Relaxed crystal structures

CsCuSe4 (P212121), relaxed in r2SCAN+rVV10:
{"group": "P2_12_12_1", "cell": {"a": 5.526, "b": 8.942, "c": 13.91}, "sites": [["Cs", "4a", 0.1728, 0.0572, 0.3294], ["Cu", "4a", 0.0325, 0.1366, 0.0614], ["Se", "4a", 0.0852, 0.5859, 0.9343], ["Se", "4a", 0.1393, 0.6982, 0.5945], ["Se", "4a", 0.1639, 0.8838, 0.0905], ["Se", "4a", 0.1617, 0.3645, 0.8405]]}

CsCu3S2 (P-3m1), relaxed in r2SCAN+rVV10:
{"group": "P-3m1", "cell": {"a": 5.278, "c": 6.512}, "sites": [["Cs", "1b", 0, 0, 0.5], ["Cu", "3e", 0.5, 0, 0], ["S", "2d", "1/3", "2/3", 0.2342]]}

CsCuCd2Te3 (Ama2), relaxed in r2SCAN+rVV10:
{"group": "Ama2", "cell": {"a": 7.791, "b": 11.067, "c": 11.073}, "sites": [["Cs", "4b", 0.25, 0.2353, 0], ["Cu", "4b", 0.25, 0.8818, 0.127], ["Cd", "4b", 0.25, 0.121, 0.3719], ["Cd", "4a", 0, 0, 0.7475], ["Te", "4a", 0, 0, 0.2318], ["Te", "4b", 0.25, 0.6434, 0.1294], ["Te", "4b", 0.25, 0.8794, 0.8894]]}

CsCu2InTe3 (Ama2), relaxed in r2SCAN+rVV10:
{"group": "Ama2", "cell": {"a": 7.562, "b": 10.771, "c": 10.738}, "sites": [["Cs", "4b", 0.25, 0.2523, 0], ["In", "4b", 0.25, 0.8712, 0.1213], ["Cu", "4b", 0.25, 0.129, 0.3836], ["Cu", "4a", 0, 0, 0.7553], ["Te", "4a", 0, 0, 0.2733], ["Te", "4b", 0.25, 0.6122, 0.1266], ["Te", "4b", 0.25, 0.8706, 0.8615]]}

CsCu3Te3 (Pm-3n), relaxed in r2SCAN+rVV10:
{"group": "Pm-3n", "cell": {"a": 7.251}, "sites": [["Cs", "2a", 0, 0, 0], ["Cu", "6c", 0.25, 0, 0.5], ["Te", "6d", 0.25, 0.5, 0]]}

Cs4Cu3Cd5Sb15 (R3), relaxed in r2SCAN+rVV10:
{"group": "R3", "cell": {"a": 16.862, "c": 20.719}, "sites": [["Cs", "3a", 0, 0, 0], ["Cs", "3a", 0, 0, 0.4978], ["Cs", "9b", 0.0059, 0.2442, 0.2436], ["Cs", "9b", 0.3294, 0.4099, 0.416], ["Cu", "9b", 0.7488, -0.0059, 0.2488], ["Cu", "9b", 0.8876, 0.758, 0.436], ["Cd", "9b", 0.9364, 0.178, 0.064], ["Cd", "9b", 0.1437, 0.9732, 0.854], ["Cd", "9b", 0.1756, 0.0441, 0.6397], ["Cd", "3a", 0, 0, 0.1728], ["Sb", "9b", 0.9239, 0.3387, 0.0785], ["Sb", "9b", 0.8487, 0.0232, 0.1465], ["Sb", "9b", 0.0714, 0.8063, 0.9324], ["Sb", "3a", 0, 0, 0.8142], ["Sb", "9b", 0.1314, 0.2595, 0.0634], ["Sb", "9b", 0.8834, 0.7559, 0.9364], ["Sb", "9b", 0.2592, 0.1905, 0.5513], ["Sb", "9b", 0.7729, 0.8164, 0.4334], ["Sb", "9b", 0.8303, 0.9852, 0.3546], ["Sb", "3a", 0, 0, 0.681], ["Sb", "3a", 0, 0, 0.3105], ["Sb", "9b", 0.1225, 0.2411, 0.5624]]}

CsCuCd3Te4 (Cm), relaxed in r2SCAN+rVV10:
{"group": "Im", "cell": {"a": 11.795, "b": 4.53, "c": 11.449, "beta": 90.76}, "sites": [["Cs", "2a", 0, 0, 0], ["Cu", "2a", 0.1469, 0, 0.3576], ["Cd", "2a", 0.6188, 0, 0.1415], ["Cd", "2a", 0.8034, 0, 0.6296], ["Cd", "2a", 0.3595, 0, 0.7935], ["Te", "2a", 0.4042, 0, 0.2316], ["Te", "2a", 0.7531, 0, 0.3909], ["Te", "2a", 0.5949, 0, 0.7728], ["Te", "2a", 0.2358, 0, 0.5651]]}

CsCu3ZnTe3 (R3m), relaxed in r2SCAN+rVV10:
{"group": "R3m", "cell": {"a": 8.686, "c": 11.039}, "sites": [["Cs", "3a", 0, 0, 0], ["Zn", "3a", 0, 0, 0.3434], ["Cu", "9b", 0.1044, 0.2088, 0.5491], ["Te", "9b", 0.1713, 0.3426, 0.3393]]}

CsCuCdSb4 (I-4m2), relaxed in r2SCAN+rVV10:
{"group": "I-4m2", "cell": {"a": 7.825, "c": 7.666}, "sites": [["Cs", "2a", 0, 0, 0], ["Cu", "2c", 0, 0.5, 0.25], ["Cd", "2d", 0, 0.5, 0.75], ["Sb", "8i", 0.2583, 0, 0.5239]]}

CsCuCd2Se3 (Ama2), relaxed in r2SCAN+rVV10:
{"group": "Ama2", "cell": {"a": 7.279, "b": 10.372, "c": 10.377}, "sites": [["Cs", "4b", 0.25, 0.2323, 0], ["Cu", "4b", 0.25, 0.8811, 0.126], ["Cd", "4b", 0.25, 0.1203, 0.3709], ["Cd", "4a", 0, 0, 0.7455], ["Se", "4a", 0, 0, 0.2307], ["Se", "4b", 0.25, 0.6434, 0.1273], ["Se", "4b", 0.25, 0.8787, 0.888]]}

CsCuMg2Te3 (Ama2), relaxed in r2SCAN+rVV10:
{"group": "Ama2", "cell": {"a": 7.713, "b": 11.016, "c": 10.931}, "sites": [["Cs", "4b", 0.25, 0.2279, 0], ["Cu", "4b", 0.25, 0.8809, 0.1243], ["Mg", "4b", 0.25, 0.1203, 0.3697], ["Mg", "4a", 0, 0, 0.7436], ["Te", "4a", 0, 0, 0.234], ["Te", "4b", 0.25, 0.6398, 0.1258], ["Te", "4b", 0.25, 0.8763, 0.8798]]}

CsBi2CuS4 (Cmc21), relaxed in r2SCAN+rVV10:
{"group": "Cmc2_1", "cell": {"a": 4.055, "b": 14.157, "c": 14.442}, "sites": [["Cs", "4a", 0, 0.1039, 0.25], ["Cu", "4a", 0, 0.84, 0.2568], ["Bi", "4a", 0, 0.3719, 0.0603], ["Bi", "4a", 0, 0.3589, 0.4486], ["S", "4a", 0, 0.7419, 0.1071], ["S", "4a", 0, 0.7432, 0.3895], ["S", "4a", 0, 0.4098, 0.243], ["S", "4a", 0, 0.0034, 0.0077]]}
